Relaxed point defects in MgZr4O9 (C2/m)

Each is one defect in a periodic cell, named by the atoms that it adds and removes. Nearby atoms may have rearranged, and its site needn't be the most stable one. Unless it was free, the lattice is the bulk crystal's, which may come from another functional.

One Zr vacancy (Mg8O72Zr31, charge -4), loosely relaxed in r2SCAN:
111
Lattice="-0.1348 -6.8468 5.9769 0.1348 -6.8468 -5.9769 16.1431 -5.1351 -0.0255" pbc="T T T"
Zr 9.62 -10.265 -5.292
O 5.428 -8.555 -4.999
O 12.701 -10.292 -4.909
Zr 3.327 -8.557 -4.883
O 10.427 -8.548 -4.569
O 15.812 -12.086 -4.169
Zr 13.724 -11.969 -4.175
O 4.061 -10.262 -3.591
Zr 6.145 -10.268 -3.601
O 4.059 -6.852 -3.587
Zr 6.142 -6.848 -3.599
O 2.071 -5.13 -3.276
O 2.066 -8.558 -3.229
O 9.24 -6.849 -3.182
O 9.275 -10.26 -3.139
Mg 0.071 -5.147 -3.058
Mg 0.074 -8.559 -2.992
O 6.982 -11.974 -2.856
O 6.959 -8.559 -2.857
O 14.274 -10.34 -2.736
O 14.31 -13.698 -2.563
O 12.195 -8.75 -2.471
Zr 10.142 -11.978 -2.418
O 12.192 -11.999 -2.426
Zr 10.201 -8.521 -2.372
Zr 2.634 -10.284 -1.874
Zr 2.633 -6.833 -1.872
Zr 2.619 -3.41 -1.931
O 0.635 -3.356 -1.798
O 0.642 -10.341 -1.714
O 0.64 -6.776 -1.711
O 5.83 -13.696 -1.436
O 5.807 -10.277 -1.427
O 5.812 -6.845 -1.43
Zr 12.861 -13.696 -1.119
O 3.475 -12.018 -1.073
Zr 12.936 -10.21 -1.089
O 3.502 -8.558 -1.086
O 10.642 -6.847 -1.062
O 3.478 -5.098 -1.073
O 10.748 -13.696 -1.031
O 10.771 -10.288 -0.98
O 8.732 -15.405 -0.726
Zr 6.687 -11.983 -0.689
O 8.731 -11.988 -0.729
Zr 6.684 -8.563 -0.695
O 8.717 -8.614 -0.731
Zr 6.686 -5.129 -0.691
O 8.717 -5.077 -0.728
O 13.877 -15.372 -0.34
O 13.873 -12.02 -0.34
O 14.342 -9.057 -0.252
Mg 15.773 -15.557 -0.178
Mg 15.767 -11.82 -0.179
Mg 0.042 -13.684 0.014
Mg 0.045 -3.432 0.016
O 2.287 -10.275 0.347
O 2.292 -6.838 0.348
O 2.138 -13.692 0.37
O 2.14 -3.426 0.369
Zr 9.495 -6.847 0.606
O 7.342 -13.698 0.709
Zr 9.463 -13.696 0.678
O 7.353 -10.29 0.717
Zr 9.486 -10.278 0.684
O 7.363 -6.844 0.688
O 7.349 -3.402 0.726
O 12.523 -13.696 1.026
O 5.314 -11.991 0.981
Zr 3.245 -8.557 1.049
O 5.338 -8.56 0.987
O 5.323 -5.129 0.984
Zr 3.221 -11.981 1.07
O 12.567 -10.251 1.068
O 12.868 -6.85 1.123
Zr 3.227 -5.135 1.071
O 10.29 -11.995 1.408
O 10.285 -8.546 1.402
O 10.287 -5.15 1.402
O 15.589 -15.532 1.678
O 15.589 -11.859 1.678
Zr 13.591 -8.574 1.806
O 15.679 -8.457 1.809
Zr 13.472 -15.358 1.949
Zr 13.471 -12.03 1.949
O 3.951 -10.274 2.399
Zr 6.027 -10.272 2.381
O 3.963 -6.842 2.399
Zr 6.043 -6.847 2.376
O 1.945 -8.555 2.658
O 1.94 -5.14 2.697
O 9.135 -10.283 2.838
O 9.11 -6.848 2.84
Mg -0.062 -8.557 2.899
Mg -0.062 -5.128 2.921
O 14.149 -13.694 2.989
O 6.83 -11.986 3.123
O 6.853 -8.562 3.124
O 14.14 -10.206 3.241
O 12.059 -11.793 3.504
Zr 10.064 -12.02 3.606
Zr 10.005 -8.565 3.56
O 12.056 -8.545 3.551
Zr 2.486 -6.86 4.043
O 0.501 -6.904 4.177
O 5.686 -10.263 4.551
Zr 12.801 -10.333 4.887
O 3.31 -8.557 4.924
O 10.636 -10.255 4.996
Zr 6.552 -8.558 5.293
O 14.201 -11.494 5.723

One Zr vacancy (Mg8O72Zr31, charge -3, atomic moments summing to 0.9 μB), loosely relaxed in r2SCAN:
111
Lattice="-0.1348 -6.8468 5.9769 0.1348 -6.8468 -5.9769 16.1431 -5.1351 -0.0255" pbc="T T T"
Zr 9.608 -10.266 -5.279
O 5.432 -8.558 -4.983
O 12.731 -10.371 -4.92
Zr 3.331 -8.56 -4.863
O 10.426 -8.549 -4.547
O 15.763 -12.167 -4.183
Zr 13.742 -11.982 -4.118
O 4.052 -10.268 -3.578
Zr 6.13 -10.27 -3.587
O 4.045 -6.865 -3.578
Zr 6.123 -6.85 -3.584
O 2.061 -5.134 -3.288
O 2.024 -8.585 -3.243
O 9.263 -6.831 -3.163
O 9.271 -10.249 -3.12
Mg 0.092 -5.076 -3.05
Mg 16.187 -13.711 -2.957
O 6.987 -11.977 -2.847
O 6.962 -8.558 -2.847
O 14.289 -10.31 -2.74
O 14.21 -13.668 -2.573
Zr 10.087 -11.972 -2.412
O 12.19 -11.97 -2.429
O 12.225 -8.751 -2.432
Zr 10.202 -8.511 -2.355
Zr 2.652 -3.401 -1.951
Zr 2.568 -10.297 -1.871
Zr 2.596 -6.841 -1.867
O 0.658 -3.31 -1.822
O 0.555 -10.353 -1.717
O 0.599 -6.805 -1.715
O 5.825 -13.7 -1.426
O 5.809 -10.279 -1.42
O 5.808 -6.845 -1.42
Zr 12.88 -10.293 -1.17
O 3.46 -12.028 -1.09
O 3.478 -8.571 -1.114
O 3.468 -5.099 -1.081
O 10.715 -13.678 -1.023
Zr 12.777 -13.688 -1.026
O 10.761 -10.315 -0.965
O 10.657 -6.843 -1.048
O 8.726 -15.398 -0.703
Zr 6.669 -11.987 -0.68
O 8.722 -11.985 -0.707
Zr 6.676 -8.562 -0.693
O 8.728 -8.61 -0.722
Zr 6.681 -5.129 -0.685
O 8.727 -5.082 -0.718
O 14.886 -9.746 -0.505
O 14.731 -17.755 -0.282
O 13.769 -15.307 -0.315
O 13.76 -12.071 -0.293
Mg 15.614 -15.904 -0.214
Mg 15.651 -11.629 -0.229
Mg 0.139 -13.682 0.037
Mg 0.201 -3.441 0.038
O 2.305 -10.293 0.33
O 2.317 -6.837 0.335
O 2.143 -13.701 0.375
O 2.161 -3.429 0.376
Zr 9.477 -6.851 0.61
O 7.347 -13.697 0.73
Zr 9.455 -13.681 0.712
O 7.345 -10.284 0.724
Zr 9.448 -10.269 0.69
O 7.364 -6.847 0.691
O 7.352 -3.407 0.736
O 12.78 -10.012 0.896
O 13.066 -6.81 0.922
O 5.313 -12.003 0.985
Zr 3.242 -8.565 1.017
O 5.339 -8.559 0.986
O 5.33 -5.127 0.989
O 12.445 -13.686 1.105
Zr 3.221 -11.987 1.057
Zr 3.235 -5.148 1.072
O 10.319 -11.958 1.42
O 10.304 -8.551 1.421
O 10.279 -5.16 1.423
O 15.54 -15.494 1.654
O 15.556 -11.864 1.653
O 15.535 -8.427 1.72
Zr 13.463 -15.333 1.928
Zr 13.49 -12.028 1.968
Zr 13.508 -8.449 2.006
O 3.956 -10.286 2.391
Zr 6.021 -10.273 2.391
O 3.966 -6.834 2.397
Zr 6.038 -6.848 2.382
O 1.969 -8.561 2.632
O 1.904 -5.139 2.68
Mg -0.041 -8.561 2.83
O 9.089 -6.855 2.847
O 9.113 -10.287 2.851
Mg 16.055 -10.335 2.926
O 14.144 -13.67 2.992
O 6.827 -11.988 3.133
O 6.857 -8.564 3.135
O 14.095 -10.193 3.198
O 12.083 -11.761 3.528
Zr 10.072 -12.007 3.633
Zr 9.938 -8.575 3.582
O 12.029 -8.553 3.585
Zr 2.495 -6.878 4.025
O 0.513 -6.961 4.157
O 5.68 -10.264 4.56
Zr 12.814 -10.299 4.892
O 3.321 -8.561 4.931
O 10.629 -10.239 5.013
Zr 6.537 -8.559 5.309

One interstitial O atom (Mg8O73Zr32, charge -1, atomic moments summing to 0.9 μB), loosely relaxed in r2SCAN:
113
Lattice="-0.1348 -6.8468 5.9769 0.1348 -6.8468 -5.9769 16.1431 -5.1351 -0.0255" pbc="T T T"
Zr 9.561 -10.289 -5.327
O 12.785 -10.28 -4.953
O 5.424 -8.58 -4.986
Zr 3.33 -8.561 -4.879
O 10.402 -8.578 -4.588
O 15.615 -11.712 -4.21
Zr 13.603 -11.99 -4.105
O 4.014 -10.289 -3.556
Zr 6.105 -10.288 -3.589
O 4.028 -6.853 -3.583
Zr 6.107 -6.861 -3.604
O 2.022 -5.149 -3.263
O 9.236 -10.297 -3.164
O 2.015 -8.528 -3.246
O 9.238 -6.857 -3.164
Mg 16.192 -13.454 -3.015
Mg 16.171 -10.185 -3.001
O 6.952 -12.004 -2.855
O 6.958 -8.575 -2.855
O 14.247 -13.714 -2.723
O 14.164 -10.245 -2.696
Zr 10.104 -12.003 -2.416
O 12.184 -12.016 -2.427
Zr 10.074 -8.576 -2.42
O 12.127 -8.575 -2.437
O 0.473 -10.306 -1.921
Zr 2.503 -10.29 -1.926
Zr 2.566 -6.847 -1.871
Zr 2.639 -3.444 -1.925
O 0.617 -3.444 -1.764
O 0.542 -6.778 -1.706
O 5.779 -13.717 -1.434
O 5.788 -10.289 -1.431
O 5.779 -6.863 -1.435
Zr 12.919 -13.725 -1.121
O 3.379 -11.989 -1.052
Zr 12.865 -10.276 -1.077
O 3.379 -8.589 -1.051
Zr 12.864 -6.877 -1.076
O 3.447 -5.153 -1.052
O 10.796 -13.718 -1.02
O 10.758 -10.301 -1.015
O 10.756 -6.85 -1.013
O 8.733 -15.426 -0.757
Zr 6.641 -12.006 -0.696
O 8.726 -12.01 -0.74
Zr 6.637 -8.574 -0.694
O 8.718 -8.579 -0.736
Zr 6.637 -5.148 -0.702
O 8.719 -5.143 -0.745
O 13.994 -15.423 -0.387
O 13.929 -11.977 -0.379
O 13.832 -8.578 -0.434
O 13.928 -5.174 -0.379
Mg 16.056 -15.428 -0.091
Mg 15.973 -11.634 0.037
Mg 15.961 -5.531 0.037
Mg 0.245 -3.447 0.079
O 2.011 -10.289 0.322
O 2.128 -13.746 0.378
O 2.121 -6.834 0.378
O 2.19 -3.445 0.389
Zr 9.431 -13.712 0.65
O 7.335 -13.717 0.697
O 7.333 -10.295 0.707
Zr 9.427 -10.29 0.668
O 7.331 -6.861 0.703
Zr 9.423 -6.866 0.668
O 7.33 -3.437 0.694
O 12.651 -13.715 1.024
O 5.267 -12.007 0.969
O 5.265 -8.576 0.968
O 5.288 -5.15 0.991
Zr 3.137 -12.009 1.06
O 12.642 -10.245 1.069
O 15.523 -9.891 1.121
Zr 3.136 -8.571 1.061
O 15.524 -7.277 1.116
O 12.646 -6.906 1.069
Zr 3.194 -5.172 1.098
O 10.295 -12.003 1.393
O 10.261 -8.576 1.395
O 10.291 -5.152 1.391
O 15.518 -15.421 1.743
O 15.479 -12.287 1.768
Zr 13.743 -8.574 1.756
Zr 13.494 -15.42 1.899
Zr 13.466 -11.999 1.871
O 3.871 -10.29 2.341
Zr 5.963 -10.29 2.357
O 3.892 -6.881 2.392
Zr 5.969 -6.872 2.376
O 1.887 -8.583 2.715
O 1.883 -5.208 2.729
O 9.124 -10.288 2.826
O 9.119 -6.866 2.827
Mg 16.037 -13.814 2.981
Mg 16.06 -10.523 2.985
O 6.814 -11.993 3.112
O 6.81 -8.585 3.11
O 14.032 -13.753 3.283
O 14.108 -10.288 3.255
Zr 9.97 -11.997 3.561
O 12.05 -11.985 3.551
Zr 10.022 -8.577 3.553
O 12.096 -8.577 3.556
Zr 2.43 -6.888 4.109
O 0.407 -6.952 4.275
O 5.625 -10.288 4.531
Zr 12.782 -10.274 4.857
O 3.31 -8.582 4.926
O 10.66 -10.283 4.958
Zr 6.516 -8.582 5.271

One interstitial Mg atom (Mg9O72Zr32, charge +1, atomic moments summing to 0.3 μB), relaxed in r2SCAN:
113
Lattice="-0.1348 -6.8468 5.9769 0.1348 -6.8468 -5.9769 16.1431 -5.1351 -0.0255" pbc="T T T"
Zr 9.587 -10.275 -5.282
O 5.434 -8.512 -4.995
O 12.751 -10.38 -4.854
Zr 3.336 -8.51 -4.911
O 10.471 -8.565 -4.56
O 15.658 -12.26 -4.183
Zr 13.65 -12.061 -4.067
Zr 6.145 -10.25 -3.599
O 4.052 -10.236 -3.634
O 4.065 -6.774 -3.57
Zr 6.167 -6.824 -3.578
O 1.969 -4.965 -3.379
O 2.106 -8.507 -3.258
O 9.297 -10.265 -3.119
O 9.297 -6.856 -3.122
Mg 16.17 -10.614 -3.018
Mg 0.13 -8.641 -3.027
O 7.007 -11.952 -2.856
O 7.005 -8.547 -2.861
O 14.264 -10.282 -2.721
O 14.295 -13.857 -2.512
Zr 10.133 -11.986 -2.402
O 12.242 -12.012 -2.394
Zr 10.168 -8.563 -2.395
O 12.264 -8.588 -2.428
O 0.527 -3.321 -1.969
Zr 2.709 -10.223 -1.896
Zr 2.649 -6.843 -1.88
Zr 2.622 -3.383 -1.876
O 0.735 -10.243 -1.818
O 0.634 -6.843 -1.705
O 5.832 -13.671 -1.424
O 5.807 -10.247 -1.435
O 5.829 -6.833 -1.424
O 3.551 -11.959 -1.06
O 3.534 -8.491 -1.063
Zr 12.982 -6.887 -1.074
O 3.434 -5.093 -1.096
O 10.764 -13.673 -1.002
Zr 12.82 -13.663 -1.039
O 10.88 -10.272 -0.975
Zr 12.973 -10.28 -1.049
O 10.889 -6.85 -0.996
Mg 15.36 -15.554 -0.798
O 8.769 -15.409 -0.7
Zr 6.7 -11.952 -0.698
O 8.775 -11.958 -0.724
Zr 6.714 -8.545 -0.701
O 8.796 -8.549 -0.741
O 8.779 -5.153 -0.723
Zr 6.697 -5.127 -0.683
O 14.04 -8.583 -0.405
O 13.965 -5.17 -0.35
O 13.958 -12.006 -0.336
O 13.57 -15.41 -0.238
Mg 16.094 -8.542 -0.13
Mg 0.029 -7.176 0.098
Mg 0.009 -13.22 0.174
O 2.085 -3.388 0.304
O 2.202 -13.609 0.396
O 2.352 -10.231 0.355
O 2.2 -6.827 0.369
O 7.384 -13.678 0.721
Zr 9.459 -13.697 0.696
Zr 9.47 -10.272 0.674
O 7.387 -10.244 0.698
O 7.389 -6.834 0.709
Zr 9.474 -6.847 0.672
O 7.371 -3.421 0.727
O 15.594 -16.48 1.003
O 5.381 -11.95 1.008
O 5.381 -8.533 1
O 5.308 -5.135 0.984
O 12.617 -13.687 1.127
Zr 3.326 -11.966 1.074
O 12.772 -10.272 1.148
Zr 3.323 -8.483 1.059
O 12.736 -6.919 1.099
Zr 3.216 -5.102 1.058
O 10.341 -11.983 1.421
O 10.312 -8.562 1.411
O 10.33 -5.141 1.422
Mg 0.878 -10.198 1.638
O 15.589 -8.585 1.716
O 15.521 -11.814 1.826
Zr 13.511 -15.511 1.886
Zr 13.499 -12.052 1.873
Zr 13.57 -8.581 2.003
O 3.96 -10.218 2.441
Zr 6.052 -10.245 2.411
O 3.937 -6.855 2.405
Zr 6.045 -6.829 2.394
O 1.8 -8.612 2.571
O 1.984 -5.125 2.71
O 9.132 -10.288 2.828
O 9.135 -6.839 2.828
Mg 0.013 -5.066 2.925
O 6.885 -11.967 3.145
O 6.899 -8.536 3.147
O 14.164 -13.777 3.208
Mg 16.053 -13.282 3.197
Zr 10.005 -11.986 3.574
O 12.143 -11.97 3.567
O 14.268 -9.995 3.627
Zr 9.961 -8.565 3.566
O 12.019 -8.579 3.573
Zr 2.536 -6.741 4.105
O 0.504 -6.663 4.332
O 5.698 -10.25 4.568
O 3.277 -8.508 4.883
O 10.632 -10.312 4.974
Zr 12.69 -10.349 4.955
Zr 6.555 -8.536 5.3

One interstitial Zr atom (Mg8O72Zr33, charge +4), loosely relaxed in r2SCAN:
113
Lattice="-0.1348 -6.8468 5.9769 0.1348 -6.8468 -5.9769 16.1431 -5.1351 -0.0255" pbc="T T T"
Zr 9.569 -10.271 -5.276
O 12.758 -10.272 -4.929
O 5.463 -8.531 -4.924
Zr 3.389 -8.548 -4.808
O 10.492 -8.563 -4.552
O 15.729 -11.691 -4.435
Zr 13.643 -11.916 -4.141
Zr 6.159 -10.267 -3.552
O 4.052 -10.24 -3.557
Zr 6.254 -6.862 -3.509
O 4.108 -6.836 -3.471
O 1.916 -5.133 -3.48
Mg 0.141 -8.12 -3.269
O 2.023 -8.585 -3.177
O 9.28 -10.271 -3.129
O 9.265 -6.855 -3.144
O 7.018 -11.979 -2.834
O 14.21 -10.266 -2.753
Mg 16.176 -10.27 -2.761
O 7.056 -8.584 -2.798
O 14.378 -13.721 -2.642
Zr 10.128 -11.975 -2.418
O 12.28 -11.999 -2.42
Zr 10.115 -8.563 -2.407
O 12.27 -8.541 -2.414
Zr 2.729 -10.312 -1.805
Zr 2.641 -6.893 -1.835
O 0.569 -3.454 -1.758
Zr 2.644 -3.379 -1.839
Mg 15.137 -15.305 -1.735
O 0.565 -6.814 -1.749
O 5.816 -13.69 -1.398
O 0.71 -10.727 -1.35
O 5.809 -10.271 -1.395
O 5.832 -6.856 -1.382
Zr 12.832 -13.623 -1.084
Zr 12.94 -10.267 -1.109
Zr 12.832 -6.915 -1.077
O 3.371 -5.136 -1.08
O 10.821 -13.684 -1.021
O 3.619 -11.988 -1.011
O 10.887 -10.27 -1.018
O 3.436 -8.564 -0.964
O 10.82 -6.849 -1.014
O 8.788 -15.408 -0.701
Zr 6.733 -11.978 -0.691
O 8.806 -11.971 -0.724
O 8.805 -8.552 -0.711
O 8.787 -5.143 -0.683
Zr 6.705 -8.57 -0.645
Zr 6.695 -5.136 -0.644
O 13.796 -15.389 -0.378
O 13.814 -5.146 -0.396
O 14.018 -11.985 -0.331
O 14.018 -8.554 -0.337
Mg 0.056 -6.948 0.095
Mg 0.064 -3.304 0.082
O 2.108 -6.862 0.413
O 2.11 -3.408 0.41
O 2.309 -13.541 0.474
Zr 0.674 -12.001 0.472
O 2.323 -10.415 0.466
O 7.41 -13.711 0.724
Zr 9.465 -13.704 0.682
Zr 9.484 -10.265 0.665
O 7.418 -10.244 0.714
O 7.376 -6.852 0.743
Zr 9.448 -6.838 0.69
O 7.372 -3.422 0.749
O 5.298 -5.135 1.018
O 12.681 -13.701 1.071
O 5.516 -11.979 1.089
O 12.72 -10.265 1.076
O 5.334 -8.586 1.053
O 12.703 -6.835 1.079
Zr 3.235 -5.135 1.093
Zr 3.539 -11.977 1.213
Zr 3.259 -8.567 1.166
O 10.364 -11.987 1.414
O 10.366 -8.55 1.413
O 10.363 -5.128 1.422
O 15.592 -15.699 1.53
Zr 13.508 -15.464 1.844
Zr 13.435 -12.008 1.809
Zr 13.461 -8.531 1.818
O 15.557 -12.013 1.914
O 15.573 -8.521 1.893
O 3.922 -6.876 2.42
Zr 6.031 -6.849 2.422
O 3.98 -10.279 2.507
Zr 6.132 -10.253 2.464
Mg 0.014 -9.001 2.696
O 9.124 -10.267 2.808
O 1.893 -8.535 2.795
O 9.143 -6.833 2.831
Mg 0.124 -5.118 2.843
O 2.019 -5.136 2.765
O 6.951 -11.983 3.212
O 6.933 -8.532 3.176
O 14.229 -13.685 3.314
O 12.104 -11.976 3.525
O 14.257 -10.249 3.465
O 12.105 -8.559 3.529
Zr 9.94 -11.982 3.555
Zr 9.944 -8.553 3.551
Mg 14.994 -12.075 4.182
Zr 2.588 -6.81 4.162
O 5.702 -10.259 4.592
O 0.569 -6.423 4.629
O 10.621 -10.272 4.938
Zr 12.609 -10.271 4.897
O 3.296 -8.549 5.015
Zr 6.562 -8.544 5.332

One interstitial Zr atom (Mg8O72Zr33, charge +3, atomic moments summing to 0.8 μB), loosely relaxed in r2SCAN:
113
Lattice="-0.1348 -6.8468 5.9769 0.1348 -6.8468 -5.9769 16.1431 -5.1351 -0.0255" pbc="T T T"
Zr 9.567 -10.269 -5.275
O 12.764 -10.271 -4.917
O 5.471 -8.532 -4.934
Zr 3.384 -8.552 -4.83
O 10.483 -8.563 -4.553
O 15.713 -11.733 -4.405
Zr 13.677 -11.918 -4.138
O 4.071 -10.251 -3.561
Zr 6.164 -10.267 -3.558
Zr 6.224 -6.857 -3.527
O 4.104 -6.844 -3.47
O 1.947 -5.135 -3.385
Mg 0.15 -8.148 -3.255
O 2.034 -8.595 -3.171
O 9.282 -10.27 -3.125
O 9.271 -6.856 -3.143
O 7.018 -11.98 -2.829
Mg 16.177 -10.271 -2.801
O 7.043 -8.578 -2.804
O 14.211 -10.267 -2.738
O 14.379 -13.753 -2.621
Zr 10.133 -11.976 -2.411
O 12.279 -12.001 -2.409
Zr 10.123 -8.562 -2.405
O 12.273 -8.538 -2.407
Zr 2.745 -10.279 -1.819
Zr 2.637 -6.876 -1.842
O 0.562 -6.82 -1.75
O 0.564 -3.451 -1.755
Zr 2.641 -3.396 -1.844
Mg 15.136 -15.342 -1.703
O 5.802 -13.685 -1.4
O 0.745 -10.688 -1.433
O 5.797 -10.276 -1.397
O 5.843 -6.851 -1.389
Zr 12.835 -13.619 -1.069
Zr 12.942 -10.268 -1.104
Zr 12.834 -6.918 -1.067
O 3.407 -5.136 -1.067
O 10.818 -13.686 -1.012
O 3.519 -11.984 -0.964
O 10.883 -10.269 -1.015
O 3.479 -8.536 -0.986
O 10.817 -6.85 -1.01
O 8.781 -15.403 -0.706
Zr 6.713 -11.978 -0.677
O 8.799 -11.971 -0.724
Zr 6.694 -8.57 -0.653
O 8.798 -8.558 -0.716
Zr 6.697 -5.137 -0.655
O 8.787 -5.144 -0.691
O 13.775 -15.385 -0.372
O 13.784 -5.152 -0.382
O 14.018 -11.985 -0.332
O 14.017 -8.554 -0.334
Mg 0.065 -6.959 0.088
Mg 0.066 -3.303 0.08
Zr 0.752 -11.985 0.393
O 2.111 -6.855 0.404
O 2.112 -3.414 0.402
O 2.272 -13.676 0.482
O 2.275 -10.29 0.481
O 7.403 -13.703 0.72
Zr 9.458 -13.702 0.682
O 7.411 -10.251 0.713
Zr 9.478 -10.265 0.664
O 7.383 -6.856 0.738
Zr 9.449 -6.84 0.688
O 7.377 -3.42 0.743
O 5.341 -8.585 1.044
O 5.32 -5.136 1.014
O 12.694 -13.693 1.089
O 5.462 -11.979 1.065
O 12.722 -10.267 1.082
Zr 3.252 -8.564 1.148
O 12.705 -6.843 1.091
Zr 3.251 -5.135 1.092
Zr 3.428 -11.982 1.229
O 10.353 -11.986 1.411
O 10.359 -8.551 1.41
O 10.351 -5.129 1.424
O 15.577 -15.653 1.565
Zr 13.539 -15.464 1.842
Zr 13.457 -12.003 1.823
Zr 13.468 -8.535 1.828
O 15.563 -11.997 1.894
O 15.57 -8.536 1.882
Zr 6.098 -10.261 2.445
O 3.939 -6.866 2.415
Zr 6.036 -6.849 2.416
O 3.972 -10.272 2.506
Mg 0.017 -8.977 2.719
O 2.049 -5.136 2.744
O 9.132 -10.267 2.81
O 1.899 -8.522 2.804
O 9.145 -6.835 2.834
Mg 0.156 -5.124 2.836
O 6.94 -11.983 3.189
O 6.919 -8.538 3.171
O 14.238 -13.643 3.348
O 12.095 -11.97 3.529
O 14.253 -10.26 3.473
O 12.097 -8.567 3.532
Zr 9.946 -11.983 3.553
Zr 9.95 -8.553 3.553
Mg 15.001 -12.04 4.244
Zr 2.606 -6.839 4.155
O 0.607 -6.426 4.546
O 5.711 -10.267 4.585
O 10.615 -10.27 4.949
Zr 12.606 -10.269 4.917
O 3.345 -8.58 4.988
Zr 6.549 -8.545 5.324

O in place of one Mg atom (Mg7O73Zr32, charge +2, atomic moments summing to 1.7 μB), loosely relaxed in r2SCAN:
112
Lattice="-0.1348 -6.8468 5.9769 0.1348 -6.8468 -5.9769 16.1431 -5.1351 -0.0255" pbc="T T T"
O 0.39 -6.44 -5.45
Zr 9.632 -10.274 -5.314
O 5.451 -8.596 -4.992
O 12.759 -10.204 -4.92
Zr 3.378 -8.682 -4.801
O 10.476 -8.558 -4.566
O 15.897 -12.073 -4.362
Zr 13.47 -11.982 -4.136
O 3.957 -6.85 -3.729
O 4.06 -10.298 -3.603
Zr 6.191 -10.283 -3.617
Zr 6.134 -6.849 -3.622
O 2.022 -5.102 -3.275
O 9.284 -10.279 -3.154
O 2.045 -8.612 -3.245
O 9.287 -6.854 -3.154
O 7.016 -11.995 -2.869
Mg 0.09 -8.7 -2.906
O 6.989 -8.558 -2.868
Mg 0.072 -4.997 -2.868
O 14.279 -13.578 -2.801
O 14.266 -10.378 -2.791
Zr 10.129 -11.985 -2.39
O 12.226 -11.986 -2.389
Zr 10.157 -8.566 -2.407
O 12.266 -8.598 -2.401
Zr 2.634 -10.315 -1.867
Zr 2.583 -6.85 -1.944
Zr 2.63 -3.378 -1.871
O 0.565 -6.842 -1.84
O 0.618 -10.311 -1.744
O 0.618 -3.39 -1.745
O 5.802 -13.7 -1.458
O 5.786 -6.848 -1.471
O 5.791 -10.29 -1.45
Zr 12.977 -13.693 -1.103
Zr 12.972 -10.275 -1.101
O 3.447 -8.558 -1.087
Zr 12.935 -6.847 -1.09
O 3.437 -5.136 -1.099
O 10.856 -13.694 -1.004
O 10.851 -10.277 -1.006
O 10.838 -6.858 -1.028
O 3.298 -12.121 -0.945
O 8.781 -15.395 -0.735
Zr 6.69 -11.99 -0.705
O 8.768 -11.994 -0.733
Zr 6.687 -8.562 -0.718
O 8.774 -8.564 -0.744
Zr 6.691 -5.137 -0.716
O 8.781 -5.139 -0.733
O 14.061 -15.416 -0.394
O 14.105 -11.984 -0.351
O 14.064 -8.556 -0.393
O 13.803 -5.135 -0.285
Mg 16.116 -15.599 -0.007
Mg 16.12 -8.4 -0.006
Mg 0.009 -6.859 -0.006
O 2.1 -6.851 0.319
O 1.573 -13.668 0.427
O 2.143 -10.251 0.359
O 2.142 -3.457 0.361
O 7.358 -13.698 0.702
Zr 9.481 -13.697 0.67
O 7.377 -10.269 0.683
Zr 9.483 -10.269 0.664
O 7.378 -6.852 0.677
Zr 9.491 -6.849 0.658
O 7.39 -3.43 0.684
O 12.731 -13.682 1.016
O 5.318 -11.955 0.989
O 12.73 -10.284 1.019
Zr 3.225 -8.551 1.018
O 5.316 -8.561 0.969
Zr 3.224 -5.153 1.014
O 5.317 -5.141 0.961
O 12.629 -6.915 1.056
Zr 3.247 -11.871 1.154
O 10.337 -11.982 1.401
O 10.34 -8.563 1.407
O 10.392 -5.138 1.403
O 15.563 -15.434 1.782
O 15.655 -11.988 1.828
O 15.568 -8.548 1.781
Zr 13.52 -15.391 1.886
Zr 13.556 -11.984 1.924
Zr 13.523 -8.574 1.883
O 3.904 -6.849 2.324
O 3.92 -10.257 2.377
Zr 6.054 -10.264 2.364
Zr 6.048 -6.852 2.352
O 1.936 -8.585 2.69
O 1.931 -5.113 2.685
O 9.145 -10.267 2.825
O 9.157 -6.843 2.817
Mg 16.066 -13.798 2.95
Mg 16.067 -10.173 2.952
O 6.861 -11.988 3.112
O 6.884 -8.553 3.109
O 14.103 -13.695 3.25
O 14.104 -10.276 3.25
O 12.103 -11.985 3.54
Zr 10.008 -11.984 3.556
Zr 10.024 -8.553 3.567
O 12.134 -8.521 3.571
Zr 2.483 -6.839 3.858
O 0.375 -6.852 3.998
O 5.653 -10.253 4.531
O 10.703 -10.26 4.946
Zr 12.8 -10.274 4.885
O 3.107 -8.392 5.067
Zr 6.568 -8.555 5.273
